Relaxed structures: Ge/Hg0.25Zn0.75S0.5Te0.5 on GaAs0.8125Sb0.1875(110)

Each layer is strained to the substrate's lattice, and an alloy is one quasirandom cell.

Bulk Hg0.25Zn0.75S0.5Te0.5, strained in its (110) plane (4 Hg, 8 S, 8 Te and 12 Zn atoms), relaxed in r2SCAN+rVV10:
32
Lattice="8.1133 0 0 0 11.474 0 0 0 8.3796" pbc="T T T"
Zn 4.141 5.913 0.836
Hg 7.904 0.2 0.949
Te 6.112 4.255 0.986
S 6.107 9.789 1.018
Te 2.07 10.074 1.015
Te 1.976 4.519 1.075
Zn 7.978 6.046 1.061
Zn 4.36 11.282 1.071
Zn 2.1 2.954 3.137
Te 4.127 1.333 3.186
Te 4.206 7.133 3.174
S 7.891 7.138 3.19
Zn 6.216 8.748 3.17
Te 8.088 1.491 3.342
Zn 6.05 3.077 3.349
Hg 1.871 8.564 3.306
Te 2.008 4.513 5.205
Zn 7.901 5.892 5.226
Zn 4.082 11.159 5.23
S 6.114 4.37 5.286
S 6.126 9.907 5.265
S 1.967 10.119 5.318
Zn 4.268 5.769 5.411
Zn 8.048 11.278 5.364
S 7.928 1.354 7.096
Zn 6.221 2.906 7.096
Hg 1.989 8.391 7.233
Te 4.23 1.244 7.295
Hg 1.931 2.741 7.338
S 7.903 7.115 7.281
S 4.247 7.168 7.262
Zn 6.106 8.616 7.304

A superlattice of the two layers (64 Ge, 8 Hg, 16 S, 16 Te and 24 Zn atoms), relaxed in r2SCAN:
128
Lattice="8.1133 0 0 0 11.474 0 0 0 32.6435" pbc="T T T"
Ge 6.125 4.321 0.821
Ge 4.142 5.8 0.938
Ge 8.048 5.854 0.948
Ge 6.088 9.987 0.853
Ge 8.025 0.043 0.999
Ge 2.013 4.536 1.015
Ge 2.015 10.223 1.085
Ge 4.132 11.463 1.099
Ge 4.073 1.634 2.93
Ge 8.1 1.637 2.889
Ge 6.089 3.064 2.926
Ge 4.074 7.343 2.889
Ge 8.096 7.362 2.916
Ge 2.028 3.055 2.964
Ge 2.025 8.746 3.006
Ge 6.087 8.77 2.966
Ge 0.006 0.159 4.874
Ge 4.051 0.173 4.918
Ge 6.082 4.48 4.923
Ge 0.006 5.879 4.898
Ge 4.051 5.888 4.887
Ge 6.08 10.228 4.937
Ge 2.032 4.458 4.966
Ge 2.033 10.208 4.963
Ge 4.057 1.607 6.911
Ge 8.111 1.608 6.864
Ge 2.027 3.022 6.945
Ge 6.084 3.027 6.901
Ge 4.057 7.347 6.878
Ge 8.112 7.345 6.893
Ge 2.028 8.763 6.933
Ge 6.084 8.77 6.923
Ge 8.109 0.16 8.844
Ge 4.059 0.154 8.892
Ge 2.025 4.486 8.912
Ge 6.085 4.476 8.886
Ge 4.059 5.898 8.869
Ge 8.108 5.902 8.897
Ge 2.023 10.219 8.898
Ge 6.088 10.205 8.928
Ge 0 1.607 10.819
Ge 4.049 7.357 10.848
Ge 4.052 1.611 10.867
Ge 2.025 3.035 10.892
Ge 6.084 3.026 10.871
Ge 0.004 7.333 10.909
Ge 2.022 8.766 10.868
Ge 6.087 8.754 10.93
Ge 8.11 0.136 12.772
Ge 6.064 4.541 12.817
Ge 4.055 5.946 12.843
Ge 2.035 10.216 12.842
Ge 4.053 0.173 12.851
Ge 2.046 4.504 12.873
Ge 8.109 5.911 12.931
Ge 6.071 10.227 12.922
Ge 8.088 1.646 14.664
Ge 2.085 2.894 14.729
Ge 6.039 2.956 14.665
Ge 2.024 8.606 14.693
Ge 4.106 1.458 14.93
Ge 4.057 7.252 14.915
Ge 6.075 8.674 14.868
Ge 8.1 7.267 14.998
Hg 7.862 0.267 16.702
Zn 4.056 5.826 16.835
Zn 4.316 11.403 16.799
Te 2.062 10.045 16.865
Te 6.097 4.218 17.015
Te 1.976 4.253 16.994
Zn 8.058 5.986 17.047
S 6.049 9.807 16.969
Te 4.128 1.139 19.124
Zn 2.057 2.664 19.077
Hg 1.887 8.457 19.124
Zn 6.197 8.605 19.087
Te 4.197 6.987 19.173
S 7.903 7.015 19.175
Te 8.057 1.228 19.306
Zn 6.061 2.853 19.324
Te 2.001 4.347 21.057
S 6.12 4.201 21.227
Zn 7.902 5.739 21.179
S 6.122 9.72 21.211
S 1.966 9.934 21.214
Zn 4.084 10.966 21.166
Zn 4.263 5.589 21.382
Zn 8.042 11.092 21.358
Zn 6.229 2.723 23.033
S 7.932 1.166 23.084
Hg 2.004 8.241 23.144
Te 4.223 1.08 23.204
Hg 1.927 2.583 23.193
S 7.921 6.942 23.221
S 4.241 6.972 23.233
Zn 6.103 8.409 23.224
Zn 4.143 5.711 25.183
Hg 7.917 0.023 25.331
Te 6.128 4.074 25.296
Te 1.977 4.319 25.347
S 6.105 9.624 25.287
Te 2.078 9.893 25.326
Zn 7.994 5.861 25.358
Zn 4.357 11.114 25.356
Zn 2.108 2.758 27.407
Zn 6.222 8.581 27.407
Te 4.143 1.159 27.475
Te 4.229 6.944 27.505
S 7.898 6.974 27.456
Hg 1.896 8.363 27.616
Te 8.092 1.324 27.717
Zn 6.056 2.909 27.651
Te 2.003 4.316 29.454
Zn 7.917 5.706 29.462
S 6.147 9.737 29.486
Zn 4.089 10.943 29.492
S 6.14 4.177 29.596
S 1.984 9.931 29.601
Zn 4.264 5.545 29.724
Zn 8.081 11.105 29.727
Te 4.143 1.229 31.446
S 7.981 6.996 31.502
Zn 6.109 8.49 31.549
S 7.984 1.137 31.573
Zn 6.262 2.833 31.553
S 4.203 7.002 31.566
Hg 1.85 2.847 31.842
Hg 2.018 8.585 31.856
